Relaxed structures: Pnma Ni3B(010) on Fm-3m Au(111)

2 cells of Ni3B(010) on 6 of Au(111), with [100] along [1-21]; the film is strained by +0.8% and −2.0% in the plane and +0.8% along its normal. The learned potential PET-MAD placed the film on the substrate, for up to three pairs of terminations. DFT then relaxed up to 6 Å on each side of the interface, with the rest of the substrate held and the rest of the film rigid, and the same atoms of each slab alone.

The interface (30 Au, 16 B and 48 Ni atoms), relaxed in r2SCAN+rVV10:
94
Lattice="0 5.0357 0 -8.722 0 0 0 0 38.4" pbc="T T F"
Au -8.721 1.676 7.552
Au -5.813 1.676 7.552
Au -2.906 1.676 7.552
Au -7.267 4.194 7.552
Au -4.359 4.194 7.552
Au -1.452 4.194 7.552
Au -7.268 2.514 9.98
Au -4.361 2.514 9.98
Au -1.453 2.514 9.98
Au -5.814 5.032 9.98
Au -2.907 5.032 9.98
Au 0 5.032 9.98
Au -7.268 0.839 12.351
Au -4.361 0.839 12.351
Au -1.454 0.839 12.351
Au -5.815 3.357 12.351
Au -2.907 3.357 12.351
Au 0 3.357 12.351
Au -5.786 1.63 14.701
Au -2.898 1.74 14.711
Au -0.057 1.675 14.723
Au -4.407 4.148 14.699
Au -1.413 4.193 14.731
Au -7.293 4.258 14.71
Au -2.953 0.028 16.88
Au -7.26 2.546 16.877
Au -4.414 2.37 17.189
Au -5.801 4.889 17.2
Au -0.115 0.316 17.357
Au -1.388 2.833 17.372
Ni -6.919 1.256 19.046
Ni -2.597 1.266 19.038
Ni -7.667 3.775 19.031
Ni -3.348 3.784 19.049
Ni -0.385 1.916 19.688
Ni -1.153 4.439 19.68
Ni -4.748 1.926 19.758
Ni -5.523 4.44 19.764
B -1.585 0.894 20.928
B -8.688 3.412 20.929
Ni -7.836 0.181 21.006
Ni -3.458 0.191 21.017
B -5.968 0.903 20.974
Ni -6.816 2.703 21.016
Ni -2.425 2.705 21.008
B -4.295 3.422 20.973
Ni -4.739 1.927 22.229
Ni -0.378 1.928 22.208
Ni -5.53 4.441 22.23
Ni -1.167 4.45 22.206
Ni -6.923 1.228 23.042
Ni -2.552 1.231 23.045
Ni -7.717 3.748 23.045
Ni -3.345 3.747 23.042
Ni -4.622 0.446 24.278
Ni -0.261 0.446 24.278
B -8.149 2.248 24.277
B -3.788 2.248 24.277
Ni -5.648 2.965 24.277
Ni -1.287 2.965 24.277
B -6.482 4.764 24.278
B -2.121 4.764 24.278
Ni -6.912 1.232 25.518
Ni -2.551 1.232 25.518
Ni -7.719 3.749 25.519
Ni -3.358 3.749 25.519
Ni -4.731 1.919 26.334
Ni -0.37 1.919 26.334
Ni -5.54 4.437 26.334
Ni -1.179 4.437 26.334
Ni -7.82 0.179 27.581
Ni -3.459 0.179 27.581
B -5.975 0.906 27.552
B -1.614 0.906 27.552
Ni -6.812 2.698 27.582
Ni -2.45 2.698 27.582
B -8.658 3.423 27.554
B -4.297 3.423 27.554
Ni -4.722 1.928 28.782
Ni -0.361 1.928 28.782
Ni -5.549 4.449 28.781
Ni -1.188 4.449 28.781
Ni -6.896 1.263 29.705
Ni -2.535 1.263 29.705
Ni -7.736 3.781 29.705
Ni -3.375 3.781 29.705
B -8.245 2.239 30.681
B -3.884 2.239 30.681
B -6.385 4.756 30.679
B -2.024 4.756 30.679
Ni -4.607 0.462 30.834
Ni -0.246 0.462 30.834
Ni -5.664 2.978 30.831
Ni -1.303 2.978 30.831

The strained slab of Pnma Ni3B(010) alone (16 B and 48 Ni atoms), relaxed in r2SCAN+rVV10:
64
Lattice="0 5.0357 0 -8.722 0 0 0 0 25.6" pbc="T T F"
Ni -6.966 1.232 6.918
Ni -2.605 1.231 6.917
Ni -7.674 3.749 6.918
Ni -3.312 3.749 6.917
Ni -4.776 1.936 7.513
Ni -0.416 1.935 7.513
Ni -5.502 4.454 7.513
Ni -1.141 4.454 7.514
Ni -7.856 0.201 8.835
Ni -3.495 0.201 8.834
B -5.96 0.901 8.765
B -1.599 0.901 8.766
Ni -6.782 2.719 8.836
Ni -2.422 2.718 8.835
B -8.678 3.418 8.764
B -4.318 3.418 8.765
Ni -4.741 1.937 10.045
Ni -0.38 1.938 10.045
Ni -5.536 4.456 10.044
Ni -1.175 4.455 10.045
Ni -6.922 1.237 10.861
Ni -2.561 1.237 10.86
Ni -7.716 3.756 10.86
Ni -3.355 3.756 10.86
Ni -4.625 0.455 12.097
Ni -0.264 0.455 12.097
B -8.153 2.257 12.095
B -3.792 2.257 12.095
Ni -5.651 2.974 12.096
Ni -1.29 2.974 12.096
B -6.486 4.774 12.097
B -2.124 4.774 12.097
Ni -6.915 1.241 13.337
Ni -2.554 1.241 13.337
Ni -7.723 3.759 13.337
Ni -3.362 3.759 13.337
Ni -4.734 1.928 14.153
Ni -0.373 1.928 14.153
Ni -5.543 4.446 14.153
Ni -1.182 4.446 14.153
Ni -7.824 0.189 15.399
Ni -3.463 0.189 15.399
B -5.978 0.915 15.371
B -1.617 0.915 15.371
Ni -6.815 2.707 15.401
Ni -2.454 2.707 15.401
B -8.662 3.433 15.373
B -4.301 3.433 15.373
Ni -4.726 1.938 16.6
Ni -0.365 1.938 16.6
Ni -5.553 4.458 16.6
Ni -1.192 4.458 16.6
Ni -6.9 1.272 17.523
Ni -2.539 1.272 17.523
Ni -7.74 3.791 17.523
Ni -3.378 3.791 17.523
B -8.248 2.249 18.499
B -3.887 2.249 18.499
B -6.388 4.766 18.498
B -2.027 4.766 18.498
Ni -4.61 0.471 18.653
Ni -0.249 0.471 18.653
Ni -5.668 2.987 18.65
Ni -1.307 2.987 18.65

The interface (30 Au, 16 B and 48 Ni atoms), relaxed in r2SCAN+rVV10:
94
Lattice="0 5.0357 0 -8.722 0 0 0 0 38.4" pbc="T T F"
Au -8.721 1.676 7.391
Au -5.813 1.676 7.391
Au -2.906 1.676 7.391
Au -7.267 4.194 7.391
Au -4.359 4.194 7.391
Au -1.452 4.194 7.391
Au -7.268 2.514 9.819
Au -4.361 2.514 9.819
Au -1.453 2.514 9.819
Au -5.814 5.032 9.819
Au -2.907 5.032 9.819
Au 0 5.032 9.819
Au -7.268 0.839 12.19
Au -4.361 0.839 12.19
Au -1.454 0.839 12.19
Au -5.815 3.357 12.19
Au -2.907 3.357 12.19
Au 0 3.357 12.19
Au -5.877 1.639 14.513
Au -7.198 4.159 14.514
Au -2.824 1.627 14.56
Au -0.007 1.767 14.594
Au -1.53 4.146 14.558
Au -4.347 4.282 14.604
Au -4.386 2.439 16.645
Au -8.691 4.976 16.64
Au -5.887 0.172 17.149
Au -7.196 2.693 17.124
Au -1.671 1.931 17.429
Au -2.685 4.451 17.371
Ni -8.259 1.129 18.849
Ni -3.98 1.173 18.814
Ni -0.345 3.7 18.81
Ni -4.777 3.649 18.85
Ni -6.043 0.398 19.946
Ni -1.698 0.412 19.931
Ni -7.002 2.918 19.942
Ni -2.624 2.929 19.934
B -0.763 2.193 20.036
B -3.555 4.709 20.044
B -5.163 2.184 20.09
B -7.882 4.702 20.091
Ni -8.309 1.193 21.279
Ni -3.937 1.184 21.267
Ni -4.737 3.709 21.281
Ni -0.387 3.701 21.265
Ni -6.13 1.882 22.047
Ni -1.773 1.876 22.039
Ni -6.917 4.4 22.048
Ni -2.549 4.394 22.039
Ni -4.859 0.145 23.313
Ni -0.503 0.141 23.313
B -7.352 0.855 23.298
B -2.985 0.851 23.293
Ni -8.186 2.663 23.313
Ni -3.819 2.659 23.313
B -5.693 3.372 23.298
B -1.337 3.369 23.292
Ni -6.118 1.873 24.538
Ni -1.757 1.873 24.538
Ni -6.926 4.391 24.538
Ni -2.565 4.391 24.538
Ni -8.298 1.186 25.354
Ni -3.937 1.186 25.354
Ni -4.746 3.703 25.354
Ni -0.385 3.703 25.354
Ni -6.007 0.406 26.574
Ni -1.646 0.406 26.574
B -5.172 2.204 26.59
B -0.811 2.204 26.59
Ni -7.036 2.924 26.573
Ni -2.675 2.924 26.573
B -7.871 4.721 26.589
B -3.51 4.721 26.589
Ni -8.295 1.19 27.83
Ni -3.934 1.19 27.83
Ni -4.747 3.708 27.829
Ni -0.386 3.708 27.829
Ni -6.109 1.867 28.594
Ni -1.748 1.867 28.594
Ni -6.934 4.384 28.595
Ni -2.572 4.384 28.595
B -7.343 0.87 29.823
B -2.982 0.87 29.823
B -5.703 3.386 29.829
B -1.342 3.386 29.829
Ni -4.816 0.135 29.915
Ni -0.455 0.135 29.915
Ni -8.231 2.656 29.915
Ni -3.87 2.656 29.915
Ni -6.149 1.882 30.999
Ni -1.788 1.882 30.999
Ni -6.903 4.404 30.998
Ni -2.542 4.404 30.998

The strained slab of Pnma Ni3B(010) alone (16 B and 48 Ni atoms), relaxed in r2SCAN+rVV10:
64
Lattice="0 5.0357 0 -8.722 0 0 0 0 25.6" pbc="T T F"
Ni -8.312 1.171 6.718
Ni -3.952 1.169 6.718
Ni -4.72 3.687 6.718
Ni -0.359 3.686 6.718
Ni -6.04 0.399 7.822
Ni -1.678 0.398 7.822
Ni -6.992 2.917 7.822
Ni -2.632 2.917 7.822
B -5.16 2.186 7.884
B -0.799 2.186 7.885
B -7.873 4.704 7.883
B -3.511 4.704 7.884
Ni -8.296 1.187 9.131
Ni -3.935 1.187 9.131
Ni -4.734 3.705 9.132
Ni -0.373 3.705 9.132
Ni -6.117 1.875 9.907
Ni -1.756 1.876 9.907
Ni -6.913 4.394 9.908
Ni -2.552 4.394 9.907
Ni -4.849 0.141 11.162
Ni -0.489 0.141 11.162
B -7.342 0.856 11.154
B -2.98 0.856 11.154
Ni -8.179 2.659 11.162
Ni -3.818 2.659 11.162
B -5.687 3.373 11.153
B -1.326 3.373 11.153
Ni -6.11 1.872 12.393
Ni -1.749 1.872 12.393
Ni -6.917 4.39 12.393
Ni -2.556 4.39 12.393
Ni -8.29 1.185 13.209
Ni -3.929 1.185 13.209
Ni -4.737 3.703 13.209
Ni -0.376 3.703 13.209
Ni -5.998 0.405 14.429
Ni -1.637 0.405 14.429
B -5.164 2.203 14.445
B -0.803 2.203 14.445
Ni -7.028 2.923 14.428
Ni -2.667 2.923 14.428
B -7.863 4.721 14.444
B -3.502 4.721 14.444
Ni -8.286 1.189 15.685
Ni -3.925 1.189 15.685
Ni -4.739 3.707 15.684
Ni -0.378 3.707 15.684
Ni -6.101 1.867 16.449
Ni -1.74 1.867 16.449
Ni -6.925 4.383 16.45
Ni -2.564 4.383 16.45
B -7.335 0.869 17.678
B -2.974 0.869 17.678
B -5.695 3.385 17.684
B -1.334 3.385 17.684
Ni -4.808 0.134 17.77
Ni -0.447 0.134 17.77
Ni -8.223 2.655 17.77
Ni -3.862 2.655 17.77
Ni -6.141 1.881 18.854
Ni -1.78 1.881 18.854
Ni -6.895 4.403 18.853
Ni -2.534 4.403 18.853

The interface (30 Au, 16 B and 48 Ni atoms), relaxed in r2SCAN+rVV10:
94
Lattice="0 5.0357 0 -8.722 0 0 0 0 38.4" pbc="T T F"
Au -8.721 1.676 7.544
Au -5.813 1.676 7.544
Au -2.906 1.676 7.544
Au -7.267 4.194 7.544
Au -4.359 4.194 7.544
Au -1.452 4.194 7.544
Au -7.268 2.514 9.972
Au -4.361 2.514 9.972
Au -1.453 2.514 9.972
Au -5.814 5.032 9.972
Au -2.907 5.032 9.972
Au 0 5.032 9.972
Au -7.268 0.839 12.343
Au -4.361 0.839 12.343
Au -1.454 0.839 12.343
Au -5.815 3.357 12.343
Au -2.907 3.357 12.343
Au 0 3.357 12.343
Au -5.839 1.617 14.714
Au -2.827 1.685 14.659
Au -7.236 4.139 14.727
Au -4.307 4.205 14.679
Au -1.418 4.241 14.713
Au -8.673 1.72 14.752
Au -4.281 2.439 16.896
Au -8.601 0.072 17.025
Au -2.85 0.074 17.133
Au -1.401 2.672 17.074
Au -5.759 4.836 17.074
Au -7.09 2.377 17.398
Ni -1.106 1.101 19.125
Ni -5.083 1.2 19.109
Ni -8.641 3.619 19.133
Ni -4.054 3.712 19.13
B -5.894 2.98 19.237
B -7.962 0.41 19.257
B -3.246 0.477 19.292
B -1.774 2.96 19.281
Ni -7.271 1.945 20.228
Ni -6.502 4.526 20.218
Ni -2.965 1.976 20.451
Ni -2.102 4.434 20.46
Ni -8.649 0.144 21.197
Ni -4.321 0.119 21.191
Ni -0.724 2.603 21.2
Ni -5.141 2.688 21.183
Ni -6.374 0.913 22.38
B -3.893 1.625 22.437
Ni -7.384 3.426 22.376
B -1.171 4.125 22.439
Ni -2.008 0.905 22.461
B -8.222 1.622 22.462
Ni -3.064 3.433 22.47
B -5.533 4.149 22.464
Ni -8.66 0.108 23.674
Ni -4.313 0.135 23.68
Ni -5.114 2.632 23.677
Ni -0.735 2.642 23.678
Ni -7.289 1.948 24.485
Ni -2.928 1.948 24.485
Ni -6.481 4.466 24.485
Ni -2.119 4.466 24.485
B -7.72 0.446 25.725
B -3.359 0.446 25.725
Ni -5.218 1.163 25.725
Ni -0.857 1.163 25.725
B -6.05 2.964 25.726
B -1.688 2.964 25.726
Ni -8.551 3.68 25.726
Ni -4.19 3.68 25.726
Ni -7.292 1.95 26.957
Ni -2.931 1.95 26.957
Ni -6.479 4.468 26.957
Ni -2.118 4.468 26.957
Ni -8.659 0.115 27.765
Ni -4.298 0.115 27.765
Ni -5.112 2.632 27.765
Ni -0.751 2.632 27.765
Ni -6.35 0.9 28.971
Ni -1.988 0.9 28.971
B -8.249 1.602 29.031
B -3.888 1.602 29.031
Ni -7.421 3.417 28.971
Ni -3.06 3.417 28.971
B -5.526 4.12 29.029
B -1.165 4.12 29.029
Ni -8.708 0.122 30.294
Ni -4.347 0.122 30.294
Ni -5.068 2.64 30.295
Ni -0.707 2.64 30.295
Ni -7.242 1.932 30.874
Ni -2.881 1.932 30.874
Ni -6.534 4.453 30.874
Ni -2.173 4.453 30.874

The strained slab of Pnma Ni3B(010) alone (16 B and 48 Ni atoms), relaxed in r2SCAN+rVV10:
64
Lattice="0 5.0357 0 -8.722 0 0 0 0 25.6" pbc="T T F"
Ni -5.197 1.162 6.949
Ni -0.836 1.163 6.949
Ni -8.487 3.681 6.949
Ni -4.125 3.68 6.949
B -7.77 0.441 7.064
B -3.41 0.441 7.065
B -5.913 2.959 7.064
B -1.553 2.959 7.064
Ni -7.263 1.982 8.056
Ni -2.902 1.982 8.057
Ni -6.421 4.5 8.056
Ni -2.06 4.5 8.057
Ni -8.603 0.132 8.989
Ni -4.242 0.131 8.989
Ni -5.081 2.65 8.989
Ni -0.72 2.65 8.989
Ni -6.333 0.908 10.179
Ni -1.971 0.908 10.18
B -8.19 1.625 10.231
B -3.829 1.625 10.23
Ni -7.351 3.425 10.179
Ni -2.991 3.426 10.18
B -5.494 4.143 10.231
B -1.133 4.143 10.23
Ni -8.621 0.117 11.456
Ni -4.261 0.118 11.456
Ni -5.062 2.635 11.456
Ni -0.701 2.636 11.456
Ni -7.246 1.948 12.255
Ni -2.885 1.948 12.255
Ni -6.438 4.466 12.255
Ni -2.077 4.466 12.255
B -7.677 0.445 13.495
B -3.316 0.445 13.495
Ni -5.176 1.162 13.495
Ni -0.815 1.162 13.495
B -6.007 2.963 13.496
B -1.646 2.963 13.496
Ni -8.508 3.679 13.496
Ni -4.147 3.679 13.496
Ni -7.249 1.95 14.726
Ni -2.888 1.95 14.726
Ni -6.436 4.468 14.727
Ni -2.075 4.468 14.727
Ni -8.616 0.114 15.535
Ni -4.255 0.114 15.535
Ni -5.069 2.632 15.535
Ni -0.708 2.632 15.535
Ni -6.307 0.9 16.741
Ni -1.946 0.9 16.741
Ni -7.378 3.417 16.741
Ni -3.017 3.417 16.741
B -8.206 1.602 16.801
B -3.845 1.602 16.801
B -5.483 4.119 16.799
B -1.122 4.119 16.799
Ni -8.665 0.121 18.064
Ni -4.304 0.121 18.064
Ni -5.025 2.639 18.065
Ni -0.664 2.639 18.065
Ni -7.199 1.932 18.644
Ni -2.838 1.932 18.644
Ni -6.491 4.453 18.644
Ni -2.13 4.453 18.644
